Relaxed structures from a DFT study of interstitial H in amorphous In-Ga-Zn oxide (In:Ga:Zn = 3:1:2)

They can include metastable forms and reference structures, such as a clean host or a free molecule. Learned potentials proposed many of the starting structures, and made any amorphous part.

A periodic cell (Ga12HIn36O96Zn24, charge +1), relaxed in HSE06:
169
Lattice="12.8884 0 0 0 12.8884 0 0 0 12.8884" pbc="T T T"
Ga 4.176 7.37 0.016
O 9.18 0.24 0.147
In 10.455 2.092 0.122
O 3.355 5.785 0.111
O 9.789 10.318 0.075
In 0.53 12.403 0.129
Zn 3.511 1.21 0.153
In 9.187 5.323 0.169
O 10.574 6.983 0.368
O 12.681 9.851 0.425
O 4.429 2.88 0.541
In 6.558 2.993 0.585
O 8.562 2.592 1.115
O 0.503 7.22 1.135
O 1.942 1.085 1.224
O 4.828 10.4 1.182
O 0.286 4.55 1.379
O 7.996 7.535 1.425
In 6.387 8.998 1.446
Zn 11.155 10.768 1.356
Ga 5.629 12.219 1.436
O 7.451 11.635 1.534
In 0.345 2.477 1.555
In 1.396 9.094 1.612
Ga 8.277 0.782 1.7
Zn 6.531 5.984 1.744
O 5.046 7.347 1.718
O 12.309 12.381 1.881
O 6.464 1.101 2.022
In 11.812 6.072 2.009
O 2.122 11.013 2.064
O 11.226 2.287 2.249
O 9.857 5.175 2.207
Zn 4.268 3.611 2.439
O 6.129 4.164 2.375
H 8.358 3.11 2.634
O 3.082 5.034 2.851
Zn 2.873 0.993 2.971
O 4.548 12.415 2.957
O 10.322 10.816 3.105
O 9.162 0.362 3.225
O 2.748 8.583 3.212
In 3.93 10.402 3.168
Zn 11.085 0.506 3.272
In 9.074 6.943 3.29
O 11.068 7.559 3.3
O 6.298 9.759 3.368
O 1.143 2.52 3.49
In 8.289 10.928 3.455
In 0.706 11.728 3.476
O 8.412 3.195 3.629
In 3.767 6.789 3.6
O 0.131 9.715 3.608
In 10.455 3.756 3.803
In 1.345 4.596 3.849
O 7.131 6.346 3.763
O 4.153 2.204 3.852
O 12.191 4.971 3.938
In 5.722 0.777 4.102
O 8.786 8.904 4.326
In 6.842 4.29 4.424
In 11 9.401 4.429
O 2.164 0.004 4.459
O 1.715 6.569 4.719
O 12.353 0.079 4.78
Zn 8.512 1.386 4.771
In 6.735 8.322 4.81
O 7.336 12.229 4.764
Zn 11.581 6.458 5.037
In 1.313 8.686 4.989
O 9.807 5.653 5.095
O 10.226 2.171 5.242
O 5.022 4.667 5.248
O 3.72 10.358 5.238
O 4.785 7.482 5.277
In 0.906 1.735 5.385
O 6.734 2.036 5.483
Zn 3.758 3.241 5.569
O 1.95 3.91 5.783
O 12.084 8.105 5.839
O 1.123 10.588 6.21
In 2.962 11.991 6.231
O 5.208 12.734 6.325
O 6.491 9.758 6.447
Ga 6.671 11.554 6.363
O 7.227 7.197 6.474
Zn 4.138 8.923 6.453
O 10.835 10.527 6.456
O 12.523 2.832 6.735
O 7.481 4.594 6.73
In 2.091 5.968 6.683
Zn 8.84 6.142 6.653
In 12.546 12.019 6.736
In 5.666 5.828 6.847
O 2.199 8.147 6.871
O 1.47 0.524 6.988
Ga 5.718 1.538 7.013
Ga 10.819 2.18 6.954
O 4.019 2.137 7.171
Zn 10.934 8.67 7.345
Zn 9.715 11.781 7.439
O 11.087 0.457 7.659
O 7.839 12.067 7.688
O 3.817 5.673 7.753
O 0.558 5.518 7.998
In 1.037 9.448 8.023
O 9.684 3.053 8.079
O 9.365 7.674 8.085
In 7.094 8.485 8.074
Ga 7.92 3.562 8.17
Ga 0.413 3.695 8.158
O 4.632 9.007 8.369
O 3.206 11.841 8.368
O 6.609 2.255 8.485
In 2.75 1.179 8.639
O 12.846 11.19 8.716
O 12.253 8.503 8.839
O 6.195 6.658 8.904
O 2.015 3.209 9.035
Zn 4.331 7.238 9.177
Ga 3.798 10.376 9.294
Zn 3.191 4.734 9.415
Zn 12.634 6.556 9.419
O 10.012 11.556 9.431
Zn 8.034 11.313 9.513
O 12.194 3.167 9.574
O 10.879 5.785 9.675
O 7.526 9.489 9.731
In 11.463 0.359 9.811
O 0.917 0.771 9.847
O 8.09 4.383 9.804
O 2.124 9.662 9.814
Ga 9.751 7.175 9.853
O 4.413 1.141 10.068
Ga 5.662 2.501 10.126
In 10.228 3.811 10.07
In 11.437 10.227 10.078
O 2.959 6.513 10.203
Zn 1.248 11.716 10.221
O 4.952 4.195 10.456
O 10.091 1.639 10.758
In 6.695 5.75 10.781
O 4.755 10.671 10.824
In 0.734 2.52 10.92
O 10.57 8.557 10.94
Zn 2.121 8.056 10.956
Zn 6.134 9.249 11.046
Zn 5.419 12.567 11.003
O 8.53 6.833 11.22
O 12.206 11.833 11.245
O 7.435 12.163 11.169
Zn 8.334 1.031 11.264
O 0.472 6.926 11.259
O 6.767 2.104 11.535
O 5.499 7.483 11.626
O 1.901 3.773 11.937
O 2.16 11.886 11.927
Zn 3.837 4.162 12.105
O 10.429 3.997 12.158
In 12.107 8.078 12.429
O 12.541 1.621 12.59
In 9.005 8.405 12.597
O 7.287 9.673 12.573
Zn 3.555 10.726 12.576
O 2.85 8.701 12.731
Ga 8.298 11.368 12.713
O 7.113 5.027 12.819
In 1.333 5.609 12.803
O 4.8 12.764 12.808

A periodic cell (Ga12HIn36O96Zn24, charge +1), relaxed in r2SCAN:
169
Lattice="12.8884 0 0 0 12.8884 0 0 0 12.8884" pbc="T T T"
In 10.53 2.025 0.045
Zn 3.51 1.236 0.145
In 9.178 5.054 0.245
O 9.772 10.306 0.173
In 0.602 12.348 0.177
O 9.088 0.322 0.365
O 4.372 2.951 0.419
O 10.509 6.884 0.367
O 12.67 9.827 0.435
In 6.495 3.042 0.522
O 8.616 2.849 0.797
O 4.8 10.463 1.111
O 1.963 1.063 1.233
O 0.467 7.184 1.164
Zn 11.177 10.786 1.377
Ga 5.679 12.26 1.426
O 0.289 4.52 1.49
O 7.95 7.597 1.462
In 6.409 9.133 1.475
In 0.32 2.422 1.583
O 5.056 7.383 1.624
In 1.375 9.068 1.632
O 7.358 11.377 1.622
Zn 6.535 6.048 1.677
Ga 8.415 1.361 1.937
O 12.329 12.404 1.894
O 6.554 1.147 2.001
In 11.755 6.046 2.042
O 2.099 11.031 2.024
O 11.155 2.231 2.226
Zn 4.202 3.65 2.316
O 6.064 4.226 2.267
O 9.794 5.18 2.268
O 3.028 5.07 2.747
O 4.57 12.453 2.942
Zn 2.912 0.971 2.95
O 2.798 8.543 3.129
In 3.938 10.402 3.124
O 10.479 10.934 3.197
O 9.142 0.364 3.291
Zn 11.078 0.45 3.309
In 9.024 7.001 3.29
O 11.029 7.594 3.298
O 5.99 9.712 3.421
O 1.158 2.523 3.493
In 8.415 11.112 3.464
In 0.71 11.726 3.492
O 8.343 2.951 3.573
In 3.836 6.76 3.565
O 0.194 9.681 3.616
O 7.079 6.364 3.741
O 4.168 2.247 3.783
In 10.31 3.721 3.785
In 1.294 4.628 3.797
O 12.118 4.947 3.981
In 5.768 0.836 4.056
O 8.711 9.052 4.235
In 6.901 4.24 4.261
O 2.192 0.011 4.454
In 11.047 9.407 4.456
O 1.728 6.592 4.696
O 12.371 0.098 4.799
In 6.698 8.382 4.787
O 7.27 12.237 4.803
Zn 8.508 1.43 4.896
Zn 11.538 6.456 5.048
In 1.51 8.759 4.972
O 5.069 4.677 5.111
O 9.737 5.681 5.074
O 3.492 10.216 5.205
O 10.264 2.149 5.271
O 4.751 7.451 5.329
In 0.925 1.758 5.393
O 6.692 2.031 5.539
Zn 3.79 3.281 5.451
O 1.988 3.931 5.757
O 12.031 8.084 5.881
O 1.054 10.596 6.225
In 2.924 11.939 6.214
O 7.268 7.267 6.421
Ga 6.591 11.583 6.4
O 5.099 12.769 6.381
Zn 4.199 8.941 6.508
O 6.303 9.79 6.466
O 10.786 10.538 6.475
O 7.497 4.613 6.744
In 5.701 5.86 6.71
In 2.093 5.989 6.655
Zn 8.839 6.155 6.672
In 12.492 12.025 6.746
O 12.56 2.868 6.759
O 2.204 8.141 6.919
O 1.496 0.523 6.991
Ga 5.694 1.555 7.043
Ga 10.856 2.201 6.978
O 4.077 2.396 7.296
Zn 10.887 8.674 7.353
Zn 9.659 11.782 7.458
O 11.064 0.464 7.673
O 3.858 5.622 7.706
O 7.784 12.063 7.718
In 0.983 9.434 8.02
O 9.71 3.071 8.089
O 9.329 7.696 8.075
In 7.07 8.497 8.065
Ga 7.936 3.563 8.165
Ga 0.464 3.681 8.203
O 0.726 5.512 8.17
O 4.61 8.925 8.437
O 3.177 11.75 8.35
O 6.68 2.192 8.485
Zn 3.716 3.949 8.624
In 2.712 1.006 8.693
O 12.789 11.184 8.731
O 6.231 6.598 8.818
O 12.21 8.481 8.861
O 2.04 3.052 9.032
Zn 4.407 7.111 9.242
Ga 3.775 10.313 9.325
Zn 12.566 6.562 9.44
O 9.983 11.557 9.446
H 2.183 6.185 9.515
O 12.214 3.14 9.579
O 10.832 5.782 9.596
Zn 8.013 11.35 9.575
O 7.501 9.527 9.706
In 11.475 0.315 9.821
O 8.104 4.325 9.834
Ga 9.711 7.182 9.837
O 2.057 9.684 9.844
O 0.873 0.691 9.872
O 4.458 1.034 9.997
Ga 5.72 2.389 10.104
In 10.25 3.801 10.078
O 2.811 6.628 10.105
In 11.393 10.2 10.111
O 4.929 4.079 10.259
Zn 1.195 11.629 10.269
In 6.729 5.73 10.718
O 10.088 1.592 10.786
O 4.744 10.649 10.838
In 0.746 2.47 10.935
Zn 1.991 8.141 11.034
O 10.536 8.53 10.973
Zn 6.135 9.222 11.028
Zn 5.444 12.506 11.027
O 8.451 6.897 11.138
O 0.44 6.897 11.281
O 12.201 11.778 11.297
O 7.461 12.158 11.262
Zn 8.341 1.022 11.403
O 5.333 7.453 11.387
O 6.768 2.086 11.538
Zn 3.76 4.163 11.854
O 2.214 11.908 11.901
O 1.854 3.72 12.016
O 10.635 4.004 12.142
In 12.047 8.028 12.472
O 7.284 9.648 12.521
O 12.59 1.547 12.597
In 8.969 8.356 12.614
Zn 3.539 10.708 12.568
O 2.821 8.701 12.728
O 7.083 5.083 12.752
O 3.359 5.785 12.814
O 4.881 12.88 12.809
In 1.325 5.567 12.881
Ga 4.178 7.382 12.854
Ga 8.306 11.408 12.851

A periodic cell (Ga12HIn36O96Zn24, charge +1), relaxed in HSE06:
169
Lattice="12.8884 0 0 0 12.8884 0 0 0 12.8884" pbc="T T T"
In 10.547 2.019 0.051
Zn 3.521 1.264 0.175
O 9.745 10.279 0.168
In 0.585 12.403 0.166
O 9.114 0.275 0.345
In 9.206 5.024 0.277
O 10.494 6.868 0.346
O 4.401 2.967 0.43
O 12.646 9.785 0.438
In 6.521 3.048 0.531
O 8.628 2.794 0.835
O 0.464 7.177 1.149
O 4.79 10.465 1.117
O 1.968 1.092 1.264
O 0.272 4.522 1.449
Zn 11.167 10.773 1.355
Ga 5.658 12.239 1.431
O 7.947 7.612 1.456
In 6.386 9.121 1.47
In 0.331 2.446 1.607
Zn 6.541 6.071 1.648
O 5.041 7.378 1.602
In 1.355 9.069 1.625
O 7.353 11.383 1.617
Ga 8.408 1.237 1.864
O 12.329 12.387 1.879
O 6.557 1.133 2.001
In 11.774 6.057 2.04
O 2.097 11.012 2.036
O 11.174 2.227 2.22
O 6.078 4.25 2.247
Zn 4.222 3.66 2.336
O 9.823 5.196 2.27
O 3.046 5.067 2.814
Zn 2.936 0.949 2.974
O 4.569 12.445 2.952
O 2.761 8.551 3.128
In 3.922 10.396 3.129
O 10.456 10.943 3.179
O 9.115 0.397 3.323
Zn 11.068 0.459 3.31
In 9.034 7.025 3.275
O 11.027 7.617 3.267
O 5.933 9.643 3.404
O 1.133 2.551 3.53
In 8.409 11.105 3.458
In 0.707 11.729 3.473
In 3.803 6.8 3.555
O 0.186 9.702 3.63
O 8.365 3.072 3.651
O 7.094 6.4 3.721
O 4.193 2.234 3.79
In 10.332 3.756 3.793
In 1.313 4.635 3.857
In 5.794 0.82 4.049
O 12.139 4.971 3.961
In 6.905 4.317 4.228
O 8.695 9.057 4.218
In 11.043 9.426 4.433
O 2.173 12.886 4.457
O 1.715 6.608 4.719
O 7.181 12.14 4.745
O 12.371 0.081 4.795
In 6.689 8.37 4.785
Zn 8.532 1.542 4.891
Zn 11.543 6.484 5.023
In 1.483 8.769 4.983
O 9.75 5.724 5.064
O 5.13 4.634 5.165
O 3.474 10.218 5.204
O 10.317 2.181 5.27
O 4.741 7.423 5.316
In 0.906 1.726 5.39
Zn 3.813 3.265 5.469
O 6.718 1.937 5.565
O 2.025 3.961 5.784
O 12.022 8.117 5.85
O 1.053 10.597 6.247
In 2.916 11.931 6.221
O 7.255 7.256 6.416
O 10.787 10.556 6.449
Ga 6.574 11.551 6.382
O 5.09 12.73 6.432
Zn 4.194 8.926 6.494
O 6.293 9.756 6.466
In 5.72 5.841 6.738
In 2.125 6.009 6.666
Zn 8.837 6.15 6.669
In 12.488 12.014 6.742
O 12.588 2.858 6.77
O 7.521 4.622 6.808
O 2.185 8.153 6.918
O 1.507 0.522 6.984
Ga 10.88 2.208 6.987
Ga 5.713 1.509 7.069
O 4.106 2.372 7.307
Zn 10.891 8.696 7.332
Zn 9.665 11.794 7.448
O 11.08 0.467 7.672
O 3.876 5.621 7.716
O 7.785 12.038 7.679
In 0.982 9.443 8.028
O 9.727 3.053 8.108
O 9.331 7.722 8.064
In 7.073 8.483 8.056
Ga 7.952 3.545 8.197
Ga 0.494 3.693 8.197
O 0.746 5.521 8.159
O 4.58 8.93 8.436
O 3.149 11.755 8.362
O 6.694 2.179 8.506
Zn 3.737 3.934 8.621
In 2.713 1.007 8.688
O 12.771 11.188 8.73
O 6.24 6.601 8.829
O 12.207 8.492 8.844
O 2.054 3.039 9.022
Zn 4.417 7.119 9.255
Ga 3.758 10.315 9.324
Zn 12.56 6.559 9.424
O 9.983 11.547 9.435
H 2.189 6.197 9.512
Zn 8.006 11.349 9.548
O 12.241 3.205 9.588
O 10.818 5.798 9.598
O 7.453 9.543 9.674
In 11.469 0.291 9.815
Ga 9.716 7.211 9.821
O 2.038 9.696 9.846
O 0.857 0.704 9.872
O 8.127 4.313 9.86
O 4.465 1.03 9.991
Ga 5.728 2.38 10.121
In 10.27 3.813 10.079
O 2.805 6.647 10.101
In 11.392 10.202 10.104
O 4.941 4.066 10.268
Zn 1.186 11.639 10.273
In 6.763 5.733 10.714
O 10.119 1.577 10.798
O 4.718 10.644 10.842
In 0.738 2.475 10.926
Zn 1.975 8.148 11.034
O 10.55 8.54 10.967
Zn 6.12 9.216 11.019
Zn 5.425 12.497 11.041
O 8.427 6.963 11.089
O 0.426 6.896 11.276
O 12.191 11.774 11.293
O 7.46 12.15 11.251
Zn 8.353 1.011 11.396
O 5.329 7.435 11.391
O 6.782 2.085 11.554
Zn 3.762 4.168 11.863
O 2.183 11.913 11.923
O 1.854 3.719 11.989
O 10.616 3.979 12.141
In 12.03 8.006 12.469
O 7.261 9.633 12.525
O 12.607 1.566 12.611
In 8.956 8.342 12.608
Zn 3.515 10.703 12.575
O 7.141 5.079 12.745
O 2.81 8.699 12.726
In 1.303 5.557 12.849
O 3.326 5.787 12.817
Ga 4.158 7.374 12.841
Ga 8.279 11.367 12.829
O 4.869 12.883 12.823

A periodic cell (Ga12HIn36O96Zn24, charge +1), relaxed in r2SCAN:
169
Lattice="12.8884 0 0 0 12.8884 0 0 0 12.8884" pbc="T T T"
Ga 4.179 7.375 0.014
O 9.814 10.381 0.042
O 9.147 0.311 0.148
Zn 3.461 1.151 0.087
In 10.487 2.07 0.115
In 9.172 5.38 0.135
O 3.378 5.777 0.085
In 0.555 12.345 0.143
O 10.595 7.018 0.361
O 12.703 9.9 0.42
O 4.362 2.837 0.529
In 6.488 2.981 0.6
O 0.507 7.232 1.135
O 4.839 10.407 1.144
O 1.933 1.045 1.215
O 8.545 2.628 1.199
O 0.287 4.549 1.41
O 8.007 7.542 1.39
In 6.394 8.993 1.422
Zn 11.157 10.806 1.354
Ga 5.62 12.226 1.416
In 0.341 2.456 1.544
O 7.463 11.66 1.528
In 1.403 9.095 1.63
Ga 8.251 0.726 1.736
Zn 6.517 5.976 1.719
O 5.046 7.345 1.714
O 12.294 12.41 1.887
O 6.449 1.12 2.005
In 11.801 6.081 2.006
O 2.134 11.031 2.032
O 11.201 2.288 2.226
H 8.523 3.014 2.166
O 9.834 5.2 2.181
O 6.058 4.174 2.341
Zn 4.206 3.589 2.418
O 3.045 5.036 2.786
Zn 2.883 0.985 2.943
O 4.54 12.416 2.94
O 10.336 10.811 3.096
O 2.79 8.565 3.193
In 3.963 10.385 3.156
O 9.148 0.344 3.261
Zn 11.076 0.56 3.325
In 9.067 6.961 3.284
O 11.073 7.575 3.306
O 6.263 9.76 3.353
O 1.157 2.512 3.467
In 8.3 10.93 3.472
In 0.716 11.745 3.467
O 8.407 3.189 3.63
In 3.8 6.743 3.608
O 0.165 9.709 3.592
O 7.105 6.364 3.725
O 4.146 2.203 3.849
In 10.391 3.792 3.816
In 1.318 4.602 3.816
O 12.163 4.979 3.951
In 5.718 0.774 4.108
O 8.775 8.921 4.332
In 6.857 4.271 4.371
In 11.028 9.409 4.437
O 2.187 0.017 4.456
Zn 8.504 1.505 4.74
O 1.729 6.571 4.706
O 7.264 12.195 4.747
O 12.363 0.083 4.776
In 6.722 8.32 4.797
In 1.391 8.712 4.984
O 9.803 5.687 5.096
Zn 11.595 6.476 5.051
O 10.292 2.123 5.204
O 5.008 4.692 5.172
O 3.672 10.318 5.23
O 4.779 7.475 5.307
In 0.935 1.757 5.383
O 6.719 2.022 5.514
Zn 3.772 3.252 5.553
O 1.953 3.901 5.762
O 12.11 8.112 5.86
O 1.122 10.59 6.206
In 2.963 11.986 6.233
Ga 6.641 11.544 6.365
O 5.169 12.721 6.354
O 7.243 7.198 6.461
Zn 4.178 8.938 6.478
O 6.432 9.747 6.451
O 10.827 10.522 6.459
O 12.528 2.839 6.735
O 7.471 4.59 6.726
In 2.089 5.962 6.676
Zn 8.84 6.133 6.662
In 12.545 12.027 6.731
In 5.663 5.824 6.812
Ga 10.824 2.176 6.935
O 2.231 8.141 6.892
O 1.472 0.527 6.992
Ga 5.709 1.526 7.035
O 4.022 2.175 7.181
Zn 10.931 8.661 7.347
Zn 9.704 11.786 7.428
O 11.077 0.455 7.648
O 3.823 5.643 7.747
O 7.824 12.058 7.681
O 0.547 5.519 7.998
In 1.032 9.435 8.02
O 9.684 3.058 8.054
O 9.366 7.663 8.086
In 7.104 8.478 8.076
Ga 7.913 3.555 8.16
Ga 0.403 3.695 8.165
O 4.647 9.001 8.395
O 3.189 11.834 8.388
O 6.623 2.227 8.508
In 2.753 1.18 8.637
O 12.849 11.193 8.712
O 12.246 8.49 8.85
O 6.196 6.653 8.898
O 2.011 3.214 9.051
Zn 4.33 7.225 9.164
Ga 3.793 10.369 9.306
Zn 3.196 4.723 9.41
Zn 12.645 6.556 9.423
O 10.004 11.576 9.428
Zn 8.034 11.312 9.502
O 12.182 3.133 9.57
O 10.893 5.776 9.691
O 7.559 9.481 9.745
In 11.493 0.375 9.796
O 0.92 0.76 9.831
O 8.086 4.375 9.801
O 2.115 9.662 9.833
Ga 9.755 7.164 9.854
O 4.412 1.142 10.081
Ga 5.669 2.499 10.137
In 10.219 3.801 10.068
In 11.432 10.236 10.073
O 2.96 6.501 10.188
Zn 1.267 11.711 10.211
O 4.949 4.194 10.452
O 10.089 1.638 10.749
In 6.679 5.741 10.779
O 4.769 10.666 10.827
In 0.749 2.511 10.92
Zn 2.129 8.043 10.948
O 10.557 8.56 10.935
Zn 6.141 9.245 11.034
Zn 5.423 12.557 10.973
O 7.436 12.187 11.146
Zn 8.332 1.052 11.216
O 8.534 6.82 11.231
O 12.228 11.833 11.245
O 0.482 6.918 11.252
O 6.784 2.125 11.554
O 5.513 7.494 11.633
O 2.216 11.93 11.902
O 1.896 3.76 11.975
Zn 3.829 4.141 12.092
O 10.393 3.984 12.172
In 12.135 8.109 12.416
O 12.552 1.602 12.57
In 9.027 8.446 12.579
O 7.299 9.705 12.552
Zn 3.555 10.71 12.56
O 2.851 8.707 12.718
Ga 8.296 11.396 12.688
O 7.088 5.013 12.816
In 1.343 5.609 12.827
O 4.836 12.789 12.777

A periodic cell (Ga12HIn36O96Zn24, charge +1), relaxed in HSE06:
169
Lattice="12.8884 0 0 0 12.8884 0 0 0 12.8884" pbc="T T T"
Ga 4.165 7.369 0.002
O 9.792 10.374 0.033
Zn 3.472 1.174 0.124
In 10.498 2.066 0.12
In 9.184 5.377 0.129
O 3.349 5.783 0.112
In 0.531 12.393 0.132
O 9.15 0.321 0.163
O 10.581 7.015 0.347
O 12.68 9.866 0.422
O 4.377 2.854 0.539
In 6.497 2.989 0.603
O 0.505 7.225 1.122
O 1.932 1.078 1.243
O 8.54 2.624 1.21
O 4.83 10.41 1.167
O 0.244 4.542 1.321
Zn 11.146 10.787 1.345
O 8.002 7.556 1.386
In 6.375 8.987 1.414
Ga 5.617 12.223 1.427
O 7.459 11.665 1.526
In 0.342 2.479 1.567
In 1.386 9.096 1.616
Zn 6.521 5.991 1.706
O 5.032 7.348 1.704
Ga 8.251 0.721 1.752
O 12.293 12.392 1.876
O 6.451 1.115 2.011
In 11.809 6.075 1.988
O 2.123 11.016 2.047
O 11.206 2.285 2.216
H 8.53 3.019 2.155
O 9.845 5.207 2.169
O 6.065 4.186 2.332
Zn 4.219 3.599 2.442
O 3.047 5.033 2.851
Zn 2.896 0.968 2.966
O 4.544 12.416 2.951
O 10.293 10.795 3.079
O 2.747 8.584 3.2
In 3.937 10.395 3.159
O 9.141 0.363 3.283
Zn 11.069 0.56 3.317
In 9.075 6.968 3.262
O 11.072 7.576 3.276
O 6.28 9.726 3.341
O 1.128 2.538 3.502
In 8.27 10.892 3.466
In 0.704 11.741 3.456
O 8.416 3.223 3.645
In 3.758 6.786 3.58
O 0.14 9.725 3.604
O 7.127 6.366 3.712
In 10.395 3.816 3.815
O 4.158 2.192 3.857
In 1.331 4.603 3.887
O 12.179 4.983 3.912
In 5.733 0.764 4.112
In 6.866 4.3 4.345
O 8.776 8.898 4.333
In 11.007 9.41 4.415
O 2.163 0.001 4.456
Zn 8.527 1.548 4.747
O 1.707 6.582 4.726
O 7.23 12.144 4.72
O 12.359 0.073 4.775
In 6.719 8.294 4.792
Zn 11.593 6.483 5.012
In 1.333 8.705 4.991
O 9.813 5.694 5.081
O 10.313 2.169 5.215
O 5.07 4.641 5.232
O 3.697 10.342 5.227
O 4.77 7.463 5.265
In 0.913 1.726 5.382
O 6.739 1.971 5.524
Zn 3.786 3.235 5.575
O 1.981 3.924 5.797
O 12.089 8.121 5.829
O 1.125 10.586 6.216
In 2.963 11.983 6.234
Zn 4.167 8.922 6.448
O 6.447 9.719 6.443
O 10.832 10.531 6.44
Ga 6.638 11.518 6.353
O 5.178 12.7 6.375
O 7.225 7.178 6.459
Zn 8.84 6.125 6.65
O 12.552 2.832 6.746
In 2.112 5.983 6.687
In 12.546 12.014 6.726
O 7.504 4.587 6.769
In 5.691 5.787 6.845
Ga 10.844 2.184 6.945
O 2.21 8.154 6.879
O 1.481 0.521 6.983
Ga 5.73 1.499 7.045
O 4.043 2.142 7.188
Zn 10.931 8.673 7.331
Zn 9.71 11.789 7.419
O 11.093 0.456 7.645
O 7.828 12.03 7.661
O 3.839 5.665 7.752
O 0.577 5.527 8.001
In 1.037 9.448 8.025
O 9.702 3.039 8.079
O 9.365 7.673 8.082
In 7.106 8.466 8.063
Ga 7.932 3.54 8.188
Ga 0.434 3.705 8.161
O 4.626 9.005 8.376
O 3.181 11.837 8.385
O 6.63 2.223 8.518
In 2.759 1.181 8.632
O 12.843 11.195 8.71
O 12.247 8.505 8.83
O 6.209 6.652 8.909
O 2.031 3.207 9.034
Zn 4.34 7.231 9.16
Ga 3.792 10.372 9.296
Zn 3.202 4.73 9.419
Zn 12.631 6.558 9.409
O 10.011 11.561 9.415
Zn 8.037 11.306 9.495
O 12.209 3.191 9.58
O 10.88 5.786 9.692
O 7.529 9.482 9.721
In 11.482 0.35 9.79
O 0.912 0.774 9.829
O 8.101 4.363 9.823
Ga 9.752 7.18 9.849
O 2.114 9.668 9.823
O 4.421 1.141 10.076
Ga 5.673 2.496 10.146
In 10.238 3.805 10.072
In 11.436 10.233 10.065
O 2.981 6.511 10.207
Zn 1.261 11.724 10.214
O 4.963 4.192 10.466
O 10.115 1.624 10.754
In 6.697 5.741 10.781
O 4.756 10.667 10.822
In 0.744 2.515 10.914
Zn 2.126 8.052 10.944
O 10.567 8.568 10.93
Zn 6.135 9.244 11.033
Zn 5.417 12.556 10.992
O 7.447 12.185 11.147
Zn 8.342 1.054 11.234
O 8.534 6.837 11.224
O 0.476 6.932 11.244
O 12.219 11.829 11.237
O 6.784 2.122 11.567
O 5.513 7.486 11.64
O 1.905 3.788 11.906
O 2.18 11.927 11.925
Zn 3.832 4.16 12.107
O 10.366 3.962 12.169
In 12.122 8.093 12.415
O 12.568 1.615 12.583
In 9.015 8.446 12.577
O 7.287 9.701 12.558
Zn 3.544 10.719 12.568
O 2.847 8.707 12.719
Ga 8.285 11.395 12.691
O 7.111 5.015 12.814
In 1.328 5.608 12.788
O 4.815 12.779 12.795
